Relaxed structures: Fm-3m InTe(111) on R-3m Bi(0001)

1 cell of InTe(111) on 1 of Bi(0001), with [1-10] along [1-210]; the film is strained by +3.2% and +3.2% in the plane and −3.5% along its normal. The learned potential PET-MAD placed the film on the substrate, for up to three pairs of terminations. DFT then relaxed up to 6 Å on each side of the interface, with the rest of the substrate held and the rest of the film rigid, and the same atoms of each slab alone.

The interface (6 Bi, 4 In and 4 Te atoms), relaxed in r2SCAN+rVV10:
14
Lattice="4.5237 0 0 -2.2618 3.9176 0 0 0 38.4" pbc="T T F"
Bi -0.006 2.616 7.317
Bi 4.516 0.007 8.917
Bi 2.259 1.305 11.464
Bi -0.026 2.624 13.09
Bi -2.235 3.894 15.441
Bi 2.264 1.297 17.092
In 0.004 2.599 19.14
Te 4.503 0.002 20.848
In 2.236 1.31 22.629
Te -0.027 2.619 24.396
In 4.496 0.008 26.121
Te 2.234 1.32 27.736
In -0.033 2.6 29.799
Te 2.227 3.909 31.108

The strained slab of Fm-3m InTe(111) alone (4 In and 4 Te atoms), relaxed in r2SCAN+rVV10:
8
Lattice="4.5237 0 0 -2.2618 3.9176 0 0 0 25.6" pbc="T T F"
In 0.031 2.58 6.759
Te 2.255 3.907 8.582
In 2.261 1.291 10.355
Te -0.01 2.605 12.119
In 2.252 3.911 13.844
Te 2.251 1.306 15.459
In -0.016 2.586 17.522
Te 2.244 3.895 18.831

The interface (6 Bi, 4 In and 4 Te atoms), relaxed in r2SCAN+rVV10:
14
Lattice="4.5237 0 0 -2.2618 3.9176 0 0 0 38.4" pbc="T T F"
Bi -0.006 2.616 7.061
Bi 4.516 0.007 8.661
Bi 2.259 1.305 11.208
Bi -0.022 2.621 12.824
Bi 4.519 0.005 15.242
Bi 2.239 1.322 16.863
Te -0.005 2.631 19.345
In -0.001 0.018 20.758
Te 2.185 1.372 22.687
In -0.075 2.677 24.314
Te 4.448 0.065 26.04
In 2.189 1.369 27.775
Te -0.076 2.677 29.523
In 4.452 0.067 31.374

The strained slab of Fm-3m InTe(111) alone (4 In and 4 Te atoms), relaxed in r2SCAN+rVV10:
8
Lattice="4.5237 0 0 -2.2618 3.9176 0 0 0 25.6" pbc="T T F"
Te 0.062 2.593 6.782
In -2.187 3.891 8.111
Te 2.205 1.364 10.166
In -0.023 2.654 11.763
Te -0.023 0.042 13.488
In 2.241 1.346 15.223
Te -0.023 2.654 16.971
In -0.019 0.044 18.822
